Relaxed structures from a DFT study of In on Ru's site at the prismatic ⟨a⟩ edge dislocation in Ru (P63/mmc)

They can include metastable forms and reference structures, such as a clean host or a free molecule. Learned potentials proposed many of the starting structures, and made any amorphous part.

The defect in the dipole's cell (InRu647), relaxed in PBEsol with the first 420 atoms held:
648
Lattice="36.5623 0 0 1.2785 27.9945 0 0 0 8.4954" pbc="T T T"
Ru 24.765 1.202 0.001
Ru 27.54 1.221 0.001
Ru 21.99 1.262 0.001
Ru 30.333 1.317 0.001
Ru 19.19 1.385 0.001
Ru 33.139 1.44 0.001
Ru 16.396 1.511 0.001
Ru 13.59 1.647 0.001
Ru 35.95 1.571 0.001
Ru 2.203 1.706 0.001
Ru 5.069 1.844 0.001
Ru 10.767 1.772 0.001
Ru 7.897 1.909 0.001
Ru 26.142 3.534 0.001
Ru 20.654 3.629 0.001
Ru 23.401 3.554 0.001
Ru 28.887 3.576 0.001
Ru 17.89 3.741 0.001
Ru 31.65 3.666 0.001
Ru 34.426 3.784 0.001
Ru 0.657 3.914 0.001
Ru 15.121 3.865 0.001
Ru 12.313 3.998 0.001
Ru 3.474 4.056 0.001
Ru 9.509 4.143 0.001
Ru 6.395 4.243 0.001
Ru 22.066 5.915 0.001
Ru 24.777 5.869 0.001
Ru 27.488 5.876 0.001
Ru 30.207 5.932 0.001
Ru 19.352 6 0.001
Ru 32.933 6.026 0.001
Ru 16.627 6.112 0.001
Ru 35.669 6.143 0.001
Ru 13.882 6.231 0.001
Ru 1.887 6.271 0.001
Ru 4.671 6.44 0
Ru 8.126 6.424 0.002
Ru 11.076 6.373 0.001
Ru 20.774 8.295 0.001
Ru 18.115 8.397 0.001
Ru 34.137 8.417 0.001
Ru 15.479 8.521 0.001
Ru 36.764 8.554 0.001
Ru 2.775 8.739 0.001
Ru 12.884 8.674 0.001
Ru 5.314 8.927 0
Ru 10.343 8.872 0.001
Ru 7.816 8.973 0
Ru 16.89 10.828 0.001
Ru 1.378 11.002 0.001
Ru 14.286 10.968 0.001
Ru 11.699 11.111 0
Ru 3.963 11.15 0
Ru 9.12 11.232 0
Ru 6.54 11.268 0
Ru 15.657 13.281 0.001
Ru 2.6 13.446 0.001
Ru 13.059 13.422 0.001
Ru 10.453 13.534 0
Ru 5.211 13.555 0
Ru 7.834 13.588 0
Ru 14.404 15.726 0.001
Ru 3.868 15.844 0.001
Ru 11.784 15.834 0.001
Ru 6.508 15.903 0
Ru 9.151 15.898 0
Ru 15.769 18.034 0.001
Ru 2.503 18.141 0.001
Ru 13.133 18.141 0.001
Ru 5.159 18.216 0.001
Ru 7.822 18.243 0
Ru 10.483 18.217 0.001
Ru 17.189 20.329 0.001
Ru 1.092 20.422 0.001
Ru 14.523 20.439 0.001
Ru 3.776 20.514 0.001
Ru 11.845 20.524 0.001
Ru 6.469 20.566 0.001
Ru 9.158 20.57 0.001
Ru 15.982 22.708 0.001
Ru 2.343 22.786 0.001
Ru 13.249 22.813 0.001
Ru 5.077 22.868 0.001
Ru 7.804 22.904 0.001
Ru 10.526 22.884 0.001
Ru 20.261 24.809 0.001
Ru 17.467 24.945 0.001
Ru 34.643 24.894 0.001
Ru 37.432 25.022 0.001
Ru 3.651 25.136 0.001
Ru 14.694 25.067 0.001
Ru 6.417 25.216 0.001
Ru 9.171 25.229 0.001
Ru 11.925 25.176 0.001
Ru 21.782 27.03 0.001
Ru 30.282 26.962 0.001
Ru 33.114 27.098 0.001
Ru 18.981 27.157 0.001
Ru 35.924 27.229 0.001
Ru 16.175 27.292 0.001
Ru 2.173 27.36 0.001
Ru 13.38 27.418 0.001
Ru 4.981 27.483 0.001
Ru 10.567 27.534 0.001
Ru 7.786 27.562 0.001
Ru 26.152 0.435 2.125
Ru 23.372 0.461 2.125
Ru 28.958 0.516 2.125
Ru 20.559 0.578 2.125
Ru 31.766 0.639 2.125
Ru 17.763 0.703 2.125
Ru 14.957 0.839 2.125
Ru 34.579 0.771 2.125
Ru 0.827 0.902 2.125
Ru 3.659 1.037 2.125
Ru 12.157 0.965 2.125
Ru 6.496 1.134 2.125
Ru 9.307 1.102 2.125
Ru 22.014 2.82 2.125
Ru 24.768 2.768 2.125
Ru 27.522 2.782 2.125
Ru 19.245 2.928 2.125
Ru 30.288 2.863 2.125
Ru 16.472 3.05 2.125
Ru 33.07 2.978 2.125
Ru 35.86 3.106 2.125
Ru 2.108 3.243 2.125
Ru 13.678 3.187 2.125
Ru 10.872 3.315 2.124
Ru 4.968 3.399 2.125
Ru 7.934 3.515 2.124
Ru 23.413 5.112 2.125
Ru 26.134 5.093 2.125
Ru 28.861 5.13 2.125
Ru 20.689 5.183 2.125
Ru 31.595 5.213 2.125
Ru 17.957 5.288 2.125
Ru 34.339 5.323 2.125
Ru 0.541 5.446 2.125
Ru 15.217 5.404 2.125
Ru 12.43 5.527 2.125
Ru 3.346 5.568 2.125
Ru 6.318 5.638 2.125
Ru 9.603 5.611 2.124
Ru 19.414 7.556 2.125
Ru 16.748 7.666 2.125
Ru 35.508 7.695 2.125
Ru 1.57 7.84 2.125
Ru 14.112 7.795 2.125
Ru 4.108 8.04 2.125
Ru 6.596 8.019 2.122
Ru 11.534 7.96 2.124
Ru 9.025 8.075 2.125
Ru 18.169 9.961 2.125
Ru 15.552 10.085 2.125
Ru 36.681 10.11 2.125
Ru 12.957 10.219 2.124
Ru 2.706 10.267 2.124
Ru 5.28 10.43 2.124
Ru 10.38 10.374 2.124
Ru 7.823 10.495 2.124
Ru 16.926 12.399 2.125
Ru 14.328 12.541 2.125
Ru 1.331 12.571 2.125
Ru 3.927 12.704 2.124
Ru 11.735 12.678 2.124
Ru 6.529 12.803 2.124
Ru 9.135 12.777 2.124
Ru 15.679 14.852 2.125
Ru 2.579 14.997 2.124
Ru 13.073 14.981 2.124
Ru 5.198 15.096 2.124
Ru 7.83 15.126 2.124
Ru 10.457 15.081 2.124
Ru 14.427 17.294 2.125
Ru 3.847 17.399 2.124
Ru 11.796 17.395 2.124
Ru 6.497 17.454 2.124
Ru 9.149 17.451 2.124
Ru 15.822 19.598 2.125
Ru 2.46 19.695 2.125
Ru 13.163 19.7 2.124
Ru 5.136 19.769 2.124
Ru 7.815 19.795 2.124
Ru 10.493 19.772 2.124
Ru 17.312 21.883 2.125
Ru 1.005 21.973 2.125
Ru 14.585 21.995 2.125
Ru 3.73 22.066 2.125
Ru 6.45 22.121 2.124
Ru 9.16 22.127 2.124
Ru 11.872 22.081 2.124
Ru 18.818 24.131 2.125
Ru 36.076 24.216 2.125
Ru 2.289 24.333 2.125
Ru 16.049 24.255 2.125
Ru 5.052 24.422 2.124
Ru 10.537 24.442 2.125
Ru 13.284 24.367 2.125
Ru 7.796 24.463 2.124
Ru 20.35 26.348 2.125
Ru 34.553 26.429 2.125
Ru 17.544 26.485 2.125
Ru 14.748 26.611 2.125
Ru 37.363 26.559 2.125
Ru 3.606 26.682 2.125
Ru 11.949 26.733 2.125
Ru 6.4 26.777 2.125
Ru 9.174 26.795 2.124
Ru 24.765 1.202 4.249
Ru 27.54 1.221 4.249
Ru 21.99 1.262 4.249
Ru 30.333 1.317 4.249
Ru 19.19 1.385 4.249
Ru 33.139 1.44 4.249
Ru 16.396 1.511 4.249
Ru 13.59 1.647 4.249
Ru 35.95 1.571 4.249
Ru 2.203 1.706 4.249
Ru 5.069 1.844 4.248
Ru 10.767 1.772 4.249
Ru 7.897 1.909 4.248
Ru 26.142 3.534 4.249
Ru 20.654 3.629 4.249
Ru 23.401 3.554 4.249
Ru 28.887 3.576 4.249
Ru 17.89 3.741 4.249
Ru 31.65 3.666 4.249
Ru 34.426 3.784 4.249
Ru 0.657 3.914 4.249
Ru 15.121 3.864 4.249
Ru 12.313 3.998 4.249
Ru 3.474 4.056 4.248
Ru 9.509 4.143 4.249
Ru 6.395 4.243 4.249
Ru 22.066 5.915 4.249
Ru 24.777 5.869 4.249
Ru 27.488 5.876 4.249
Ru 30.207 5.932 4.249
Ru 19.352 6 4.249
Ru 32.933 6.026 4.249
Ru 16.627 6.112 4.249
Ru 35.669 6.143 4.249
Ru 13.882 6.231 4.248
Ru 1.887 6.271 4.248
Ru 4.671 6.439 4.248
Ru 8.126 6.424 4.25
Ru 11.076 6.373 4.249
Ru 20.774 8.295 4.249
Ru 18.115 8.397 4.249
Ru 34.137 8.417 4.249
Ru 15.479 8.521 4.249
Ru 36.764 8.554 4.249
Ru 2.775 8.739 4.248
Ru 12.884 8.674 4.248
Ru 5.314 8.927 4.248
Ru 10.343 8.872 4.249
Ru 7.816 8.973 4.247
Ru 16.89 10.828 4.249
Ru 1.378 11.002 4.248
Ru 14.286 10.968 4.249
Ru 11.699 11.111 4.248
Ru 3.963 11.15 4.248
Ru 9.12 11.232 4.248
Ru 6.54 11.268 4.248
Ru 15.657 13.281 4.249
Ru 2.6 13.446 4.248
Ru 13.059 13.422 4.248
Ru 10.453 13.534 4.248
Ru 5.211 13.555 4.248
Ru 7.834 13.588 4.248
Ru 14.404 15.726 4.248
Ru 3.868 15.844 4.248
Ru 11.784 15.834 4.248
Ru 6.508 15.903 4.248
Ru 9.151 15.898 4.248
Ru 15.769 18.034 4.249
Ru 2.503 18.141 4.248
Ru 13.133 18.141 4.248
Ru 5.159 18.216 4.248
Ru 7.822 18.243 4.248
Ru 10.483 18.217 4.248
Ru 17.189 20.329 4.249
Ru 1.092 20.422 4.249
Ru 14.523 20.439 4.248
Ru 3.776 20.514 4.248
Ru 11.845 20.524 4.248
Ru 6.469 20.566 4.248
Ru 9.158 20.57 4.248
Ru 15.982 22.708 4.249
Ru 2.343 22.786 4.249
Ru 13.249 22.813 4.248
Ru 5.077 22.868 4.248
Ru 7.804 22.904 4.248
Ru 10.526 22.884 4.248
Ru 20.261 24.809 4.249
Ru 17.467 24.945 4.249
Ru 34.643 24.894 4.249
Ru 37.432 25.022 4.249
Ru 3.651 25.136 4.249
Ru 14.694 25.067 4.249
Ru 6.417 25.216 4.248
Ru 9.171 25.229 4.248
Ru 11.925 25.176 4.248
Ru 21.782 27.03 4.249
Ru 30.282 26.962 4.249
Ru 33.114 27.098 4.249
Ru 18.981 27.157 4.249
Ru 35.924 27.229 4.249
Ru 16.175 27.292 4.249
Ru 2.173 27.36 4.249
Ru 13.38 27.418 4.249
Ru 4.981 27.483 4.249
Ru 10.567 27.534 4.248
Ru 7.786 27.562 4.248
Ru 26.152 0.435 6.373
Ru 23.372 0.461 6.373
Ru 28.958 0.516 6.373
Ru 20.559 0.578 6.373
Ru 31.766 0.639 6.373
Ru 17.763 0.703 6.373
Ru 14.957 0.839 6.372
Ru 34.579 0.771 6.373
Ru 0.827 0.902 6.372
Ru 3.659 1.037 6.372
Ru 12.157 0.965 6.373
Ru 6.496 1.134 6.372
Ru 9.307 1.102 6.372
Ru 22.014 2.82 6.373
Ru 24.768 2.768 6.373
Ru 27.522 2.782 6.373
Ru 19.245 2.928 6.373
Ru 30.288 2.863 6.373
Ru 16.472 3.05 6.373
Ru 33.07 2.978 6.373
Ru 35.86 3.106 6.372
Ru 2.108 3.243 6.372
Ru 13.678 3.187 6.373
Ru 10.872 3.315 6.372
Ru 4.968 3.399 6.372
Ru 7.934 3.515 6.372
Ru 23.413 5.112 6.373
Ru 26.134 5.093 6.373
Ru 28.861 5.13 6.373
Ru 20.689 5.183 6.373
Ru 31.595 5.213 6.373
Ru 17.957 5.288 6.373
Ru 34.339 5.323 6.372
Ru 0.541 5.446 6.372
Ru 15.217 5.404 6.373
Ru 12.43 5.527 6.373
Ru 3.346 5.568 6.373
Ru 6.318 5.638 6.373
Ru 9.602 5.611 6.372
Ru 19.414 7.556 6.373
Ru 16.748 7.666 6.373
Ru 35.508 7.695 6.373
Ru 1.57 7.84 6.373
Ru 14.112 7.795 6.372
Ru 4.108 8.04 6.372
Ru 6.596 8.019 6.37
Ru 11.534 7.96 6.372
Ru 9.025 8.075 6.372
Ru 18.169 9.961 6.373
Ru 15.552 10.085 6.372
Ru 36.681 10.11 6.372
Ru 12.957 10.219 6.372
Ru 2.706 10.267 6.372
Ru 5.28 10.43 6.371
Ru 10.38 10.374 6.372
Ru 7.823 10.495 6.371
Ru 16.926 12.399 6.372
Ru 14.328 12.541 6.372
Ru 1.331 12.571 6.372
Ru 3.927 12.704 6.372
Ru 11.735 12.678 6.372
Ru 6.529 12.803 6.371
Ru 9.135 12.777 6.371
Ru 15.679 14.852 6.372
Ru 2.579 14.997 6.372
Ru 13.073 14.981 6.372
Ru 5.198 15.096 6.371
Ru 7.83 15.126 6.372
Ru 10.457 15.081 6.371
Ru 14.427 17.294 6.372
Ru 3.847 17.399 6.372
Ru 11.796 17.395 6.372
Ru 6.497 17.454 6.372
Ru 9.149 17.451 6.372
Ru 15.822 19.598 6.372
Ru 2.46 19.695 6.372
Ru 13.163 19.7 6.372
Ru 5.136 19.769 6.372
Ru 7.815 19.795 6.372
Ru 10.493 19.772 6.372
Ru 17.312 21.883 6.372
Ru 1.005 21.973 6.372
Ru 14.585 21.995 6.372
Ru 3.73 22.066 6.372
Ru 6.45 22.121 6.372
Ru 9.16 22.127 6.372
Ru 11.872 22.081 6.372
Ru 18.818 24.131 6.372
Ru 36.076 24.216 6.373
Ru 2.289 24.333 6.372
Ru 16.049 24.255 6.372
Ru 5.052 24.422 6.372
Ru 10.537 24.442 6.372
Ru 13.284 24.367 6.372
Ru 7.796 24.463 6.372
Ru 20.35 26.348 6.372
Ru 34.553 26.429 6.373
Ru 17.544 26.485 6.372
Ru 14.748 26.611 6.372
Ru 37.363 26.559 6.372
Ru 3.606 26.682 6.372
Ru 11.949 26.733 6.372
Ru 6.4 26.777 6.372
Ru 9.174 26.795 6.372
Ru 23.443 8.222 0.001
Ru 26.122 8.197 0.001
Ru 28.802 8.224 0.001
Ru 31.478 8.302 0.001
Ru 24.784 10.536 0.002
Ru 27.44 10.534 0.002
Ru 22.142 10.6 0.001
Ru 30.092 10.591 0.002
Ru 19.508 10.701 0.001
Ru 32.725 10.704 0.001
Ru 35.343 10.842 0.001
Ru 23.477 12.915 0.001
Ru 20.863 13.015 0.002
Ru 31.358 13.002 0.002
Ru 18.256 13.143 0.001
Ru 33.964 13.14 0.002
Ru 36.563 13.296 0.001
Ru 22.201 15.317 -0.001
Ru 30.001 15.298 0.001
Ru 32.605 15.427 0
Ru 19.609 15.454 0.001
Ru 17.01 15.595 0.001
Ru 35.2 15.591 0.001
Ru 1.246 15.731 0.001
Ru 23.552 17.624 0.002
Ru 31.238 17.734 0.001
Ru 20.977 17.777 0.002
Ru 18.385 17.91 0.002
Ru 33.822 17.891 0.002
Ru 36.431 18.024 0.001
Ru 24.91 19.936 0.024
Ru 22.401 20.036 -0.001
Ru 29.835 19.971 0.012
Ru 19.823 20.2 0.002
Ru 32.371 20.162 0.001
Ru 34.995 20.304 0.001
Ru 24.322 22.396 0.002
Ru 27.633 22.36 0.012
Ru 30.6 22.44 0.001
Ru 21.505 22.47 0
Ru 18.72 22.592 0.001
Ru 33.403 22.555 0.001
Ru 36.163 22.677 0.001
Ru 26.006 24.478 0
Ru 28.975 24.603 0.002
Ru 23.059 24.687 0
Ru 31.836 24.759 0.001
Ru 24.633 26.893 0.001
Ru 27.442 26.863 0.001
Ru 24.779 7.425 2.125
Ru 27.47 7.429 2.125
Ru 22.09 7.469 2.125
Ru 30.162 7.483 2.125
Ru 32.848 7.574 2.125
Ru 26.112 9.744 2.125
Ru 23.45 9.774 2.125
Ru 28.78 9.772 2.125
Ru 20.803 9.855 2.125
Ru 31.436 9.853 2.125
Ru 34.069 9.975 2.125
Ru 24.789 12.095 2.126
Ru 27.43 12.085 2.125
Ru 22.151 12.158 2.125
Ru 30.064 12.151 2.125
Ru 19.533 12.269 2.125
Ru 32.692 12.264 2.125
Ru 35.298 12.409 2.125
Ru 26.071 14.345 2.126
Ru 28.753 14.38 2.126
Ru 23.484 14.47 2.126
Ru 20.874 14.573 2.125
Ru 31.333 14.562 2.125
Ru 18.28 14.714 2.125
Ru 33.939 14.702 2.125
Ru 36.533 14.859 2.125
In 27.403 16.682 2.126
Ru 24.783 16.767 2.125
Ru 22.245 16.886 2.125
Ru 30.012 16.861 2.126
Ru 19.649 17.028 2.125
Ru 32.555 17.001 2.125
Ru 17.045 17.166 2.125
Ru 35.159 17.157 2.125
Ru 1.213 17.294 2.125
Ru 23.595 19.118 2.125
Ru 26.153 19.099 2.127
Ru 28.595 19.147 2.125
Ru 21.056 19.326 2.125
Ru 31.165 19.256 2.125
Ru 33.735 19.45 2.125
Ru 18.459 19.473 2.125
Ru 36.363 19.582 2.125
Ru 22.857 21.623 2.125
Ru 25.786 21.605 2.12
Ru 29.298 21.572 2.125
Ru 32.062 21.734 2.125
Ru 20.052 21.766 2.125
Ru 34.835 21.857 2.125
Ru 27.552 23.761 2.125
Ru 24.412 23.871 2.124
Ru 21.626 23.998 2.125
Ru 30.472 23.957 2.125
Ru 33.286 24.086 2.125
Ru 26.044 26.086 2.125
Ru 23.168 26.227 2.125
Ru 28.869 26.157 2.125
Ru 31.742 26.297 2.125
Ru 23.443 8.222 4.249
Ru 26.122 8.197 4.25
Ru 28.803 8.224 4.25
Ru 31.478 8.301 4.249
Ru 24.784 10.536 4.248
Ru 27.44 10.534 4.248
Ru 22.142 10.6 4.249
Ru 30.093 10.591 4.248
Ru 19.508 10.701 4.249
Ru 32.725 10.704 4.249
Ru 35.343 10.842 4.248
Ru 23.477 12.915 4.25
Ru 20.863 13.015 4.248
Ru 31.358 13.003 4.25
Ru 18.256 13.143 4.249
Ru 33.964 13.14 4.248
Ru 36.563 13.296 4.248
Ru 30.001 15.298 4.25
Ru 19.609 15.454 4.249
Ru 17.011 15.596 4.248
Ru 35.2 15.59 4.249
Ru 1.246 15.731 4.248
Ru 23.552 17.624 4.248
Ru 31.238 17.735 4.25
Ru 20.977 17.777 4.249
Ru 18.385 17.91 4.249
Ru 33.821 17.891 4.249
Ru 36.431 18.024 4.248
Ru 24.91 19.937 4.226
Ru 29.835 19.971 4.238
Ru 19.823 20.2 4.248
Ru 32.372 20.162 4.25
Ru 34.995 20.304 4.249
Ru 24.324 22.396 4.248
Ru 27.633 22.359 4.237
Ru 30.6 22.44 4.249
Ru 21.506 22.469 4.249
Ru 18.72 22.591 4.249
Ru 33.403 22.555 4.25
Ru 36.163 22.677 4.249
Ru 28.975 24.603 4.248
Ru 31.836 24.759 4.25
Ru 24.633 26.893 4.249
Ru 27.442 26.863 4.249
Ru 26.102 12.855 4.255
Ru 28.743 12.887 4.255
Ru 24.808 15.222 4.252
Ru 27.403 15.153 4.321
Ru 22.201 15.317 4.252
Ru 32.605 15.428 4.25
Ru 26.106 17.528 4.309
Ru 28.666 17.601 4.309
Ru 22.401 20.036 4.251
Ru 27.344 19.991 4.328
Ru 26.006 24.478 4.251
Ru 23.059 24.686 4.251
Ru 24.778 7.424 6.373
Ru 27.47 7.429 6.373
Ru 22.091 7.47 6.373
Ru 30.163 7.482 6.373
Ru 32.847 7.575 6.373
Ru 26.114 9.749 6.373
Ru 23.451 9.774 6.373
Ru 28.78 9.776 6.373
Ru 20.802 9.854 6.373
Ru 31.436 9.853 6.373
Ru 34.07 9.973 6.373
Ru 24.78 12.088 6.373
Ru 27.43 12.082 6.373
Ru 30.074 12.144 6.373
Ru 22.15 12.16 6.373
Ru 19.532 12.268 6.373
Ru 32.693 12.266 6.373
Ru 35.299 12.408 6.373
Ru 26.084 14.388 6.373
Ru 28.745 14.423 6.373
Ru 23.483 14.461 6.373
Ru 20.875 14.572 6.373
Ru 31.335 14.554 6.373
Ru 18.278 14.714 6.373
Ru 33.938 14.701 6.373
Ru 36.535 14.859 6.373
Ru 27.398 16.73 6.373
Ru 24.801 16.758 6.373
Ru 29.99 16.844 6.374
Ru 22.233 16.885 6.373
Ru 19.648 17.028 6.373
Ru 32.565 16.997 6.373
Ru 17.046 17.166 6.373
Ru 35.159 17.157 6.373
Ru 1.213 17.294 6.372
Ru 26.103 19.037 6.373
Ru 23.59 19.124 6.373
Ru 28.639 19.082 6.374
Ru 21.05 19.32 6.373
Ru 31.172 19.258 6.373
Ru 33.739 19.446 6.373
Ru 18.457 19.473 6.373
Ru 36.365 19.581 6.373
Ru 22.861 21.623 6.372
Ru 25.8 21.579 6.374
Ru 29.276 21.562 6.373
Ru 32.054 21.73 6.373
Ru 20.054 21.765 6.373
Ru 34.835 21.856 6.373
Ru 27.552 23.748 6.372
Ru 24.421 23.859 6.372
Ru 30.467 23.948 6.373
Ru 21.624 23.998 6.372
Ru 33.285 24.087 6.373
Ru 26.044 26.085 6.373
Ru 23.17 26.227 6.373
Ru 28.87 26.154 6.373
Ru 31.739 26.295 6.373
Ru 27.403 15.154 8.425
Ru 26.106 17.527 8.439
Ru 28.665 17.601 8.438
Ru 27.343 19.992 8.421
Ru 26.102 12.855 8.492
Ru 28.743 12.887 8.492
Ru 24.808 15.222 8.495
